Relaxed structures: Cd0.1875Mg0.8125Se/Hg0.4375Cd0.5625S0.9375Te0.0625 on InP(001)

Each layer is strained to the substrate's lattice, and an alloy is one quasirandom cell.

Bulk Hg0.4375Cd0.5625S0.9375Te0.0625, strained in its (001) plane (9 Cd, 7 Hg, 15 S and 1 Te atoms), relaxed in r2SCAN+rVV10:
32
Lattice="8.3226 0 0 0 8.3226 0 0 0 11.9565" pbc="T T T"
Cd 4.156 4.143 0.743
Hg 4.163 8.313 0.718
Hg 0.002 0.107 0.899
Hg 8.318 4.083 0.887
S 2.127 0.01 2.302
S 6.199 0.011 2.304
S 2.128 4.158 2.287
S 6.187 4.16 2.288
Hg 2.078 2.089 3.788
Hg 6.246 2.091 3.786
Cd 2.083 6.242 3.753
Cd 6.24 6.243 3.752
S 4.163 2.087 5.249
S 0 6.216 5.218
S 4.163 6.241 5.23
S 0 2.083 5.267
Cd 4.163 0.01 6.663
Cd 0 4.168 6.737
Cd 4.166 4.155 6.681
Hg 8.322 8.286 6.739
S 2.124 0.038 8.171
S 6.199 0.038 8.18
S 2.106 4.133 8.159
S 6.221 4.118 8.17
Cd 2.249 6.243 9.548
Cd 6.081 6.236 9.549
Hg 2.059 2.089 9.747
Cd 6.248 2.08 9.713
S 4.178 2.088 11.203
S 8.301 2.088 11.214
S 4.164 6.211 11.204
Te 0.005 6.259 11.155

A superlattice of the two layers (16 Cd, 12 Hg, 20 Mg, 23 S, 24 Se and 1 Te atoms), relaxed in r2SCAN:
96
Lattice="8.3226 0 0 0 8.3226 0 0 0 36.1547" pbc="T T T"
Mg 0 4.18 0.779
Mg 4.16 4.198 0.784
Cd 0 8.298 0.807
Mg 4.16 8.29 0.76
Se 2.082 4.172 2.279
Se 6.239 4.172 2.277
Se 2.15 8.312 2.333
Se 6.17 8.311 2.332
Mg 2.111 2.096 3.784
Mg 6.211 2.096 3.783
Mg 2.107 6.225 3.808
Mg 6.214 6.225 3.807
Se -0.001 2.08 5.225
Se -0.001 6.239 5.246
Se 4.161 2.085 5.329
Se 4.161 6.236 5.344
Mg 4.161 0.003 6.832
Mg 4.161 4.156 6.836
Cd 0 0.006 6.861
Cd 0 4.152 6.865
Se 2.144 0 8.412
Se 6.179 0 8.413
Se 2.146 4.158 8.408
Se 6.176 4.158 8.408
Mg 2.106 2.082 9.9
Mg 6.218 2.081 9.9
Mg 2.105 6.238 9.897
Mg 6.219 6.238 9.897
Se 0 2.134 11.353
Se 4.162 2.08 11.432
Se 0 6.184 11.353
Se 4.162 6.239 11.431
Mg 0 4.158 12.918
Mg 4.162 4.159 12.929
Cd 0 8.322 12.914
Mg 4.162 8.321 12.919
Se 2.077 4.155 14.425
Se 6.247 4.155 14.425
Se 2.137 0.002 14.48
Se 6.187 0.002 14.48
Mg 2.093 6.225 15.935
Mg 6.231 6.225 15.935
Mg 2.09 2.092 15.952
Mg 6.234 2.092 15.953
Se 0.001 2.084 17.42
Se 4.162 2.11 17.447
Se 4.162 6.19 17.429
Se 0.001 6.252 17.392
Hg 4.162 8.302 19.035
Hg 0.001 4.182 19.053
Cd 4.161 4.154 19.115
Hg 0.003 8.319 19.07
S 2.078 4.189 20.569
S 6.246 4.189 20.567
S 2.086 8.301 20.567
S 6.24 8.302 20.564
Hg 2.044 2.081 22.028
Hg 6.282 2.082 22.024
Cd 2.079 6.247 22.073
Cd 6.246 6.249 22.069
S 4.164 2.089 23.48
S 0 6.221 23.547
S 4.164 6.244 23.54
S 0 2.082 23.567
Cd 4.165 0.041 24.953
Cd 4.167 4.13 24.969
Cd 0.001 4.16 25.048
Hg 0.003 8.296 25.062
S 2.134 0.043 26.488
S 6.192 0.042 26.495
S 2.113 4.132 26.473
S 6.215 4.12 26.484
Cd 2.245 6.244 27.872
Cd 6.086 6.239 27.876
Cd 6.242 2.083 28.034
Hg 2.048 2.092 28.074
S 4.174 2.087 29.534
S 4.163 6.22 29.535
Te 0.006 6.265 29.504
S 8.294 2.086 29.552
Cd 4.157 4.145 31.031
Hg 4.163 8.319 31.024
Hg -0.001 0.113 31.218
Hg 8.316 4.081 31.193
S 2.131 0.028 32.627
S 6.192 0.026 32.632
S 2.137 4.146 32.592
S 6.176 4.148 32.597
Hg 2.124 2.1 34.139
Hg 6.197 2.1 34.141
Cd 2.092 6.236 34.053
Cd 6.228 6.236 34.059
S 0 6.185 35.513
S 0 2.133 35.581
S 4.158 6.239 35.568
S 4.16 2.088 35.689
